Relaxed point defects in Ba9Ca3La4Fe8O30 (P1)

Each is one defect in a periodic cell, named by the atoms that it adds and removes. Nearby atoms may have rearranged, and its site needn't be the most stable one. Unless it was free, the lattice is the bulk crystal's, which may come from another functional.

One interstitial O atom (Ba9Ca3Fe8La4O31, net moment 20 μB), relaxed in r2SCAN+U with the lattice free:
55
Lattice="7.0068 0.0133 0.0109 0.0047 -5.8466 10.1474 -0.0154 -17.5666 10.1333" pbc="T T T"
Ba 3.377 -2.914 1.759
O 0.793 -1.667 2.574
O 6.031 -4.177 2.909
La 4.64 -5.806 3.967
O 2.511 -4.242 4.196
O 6.992 -5.806 5.232
Ba 0.097 -8.641 5.369
Fe 3.461 -8.519 5.381
O 4.722 -4.274 6.048
O 4.673 -7.228 6.083
O 2.477 -8.961 6.866
Ba 3.415 -11.762 6.962
Ba 2.196 -5.781 6.987
Fe 5.97 -5.774 6.95
Fe 6.989 -11.652 7.116
O 6.143 -10.078 7.673
O 6.976 -7.242 7.787
La 4.674 -8.37 8.406
O 1.217 -11.715 8.572
O 4.71 -5.767 8.645
La 1.117 -14.236 8.821
Ca 1.212 -9.143 8.779
O 3.526 -10.234 9.431
O 3.454 -13.165 9.452
O 2.414 -16.023 9.619
O 2.507 -7.374 9.597
Ba 0.041 -5.847 10.117
Fe 3.438 -5.818 10.07
Fe 2.471 -11.651 10.23
Ba 5.664 -11.713 10.189
O 5.963 -14.903 10.372
O 5.822 -8.308 10.499
O 1.126 -10.185 11.063
O 1.136 -13.185 11.176
Ba 3.419 -14.57 11.843
O 3.816 -17.538 11.855
Fe 6.937 -14.479 11.911
Fe 6.95 -8.902 11.853
O 3.442 -11.654 11.97
O 0.771 -15.937 12.711
O 5.979 -13.37 13.094
La 1.141 -11.674 13.21
Ca 2.141 -17.626 13.627
Ba 5.737 -17.583 13.578
O 3.711 -15.961 14.338
O 2.537 -13.251 14.337
O 3.887 -19.081 14.585
O 4.776 -15.952 15.391
Ba 0.001 -20.551 15.458
Fe 3.421 -20.631 15.474
O 0.769 -17.576 15.565
O 2.406 -20.265 16.989
O 5.989 -19.034 17.681
O 6.989 -21.899 17.883
Ca 4.693 -20.826 18.536
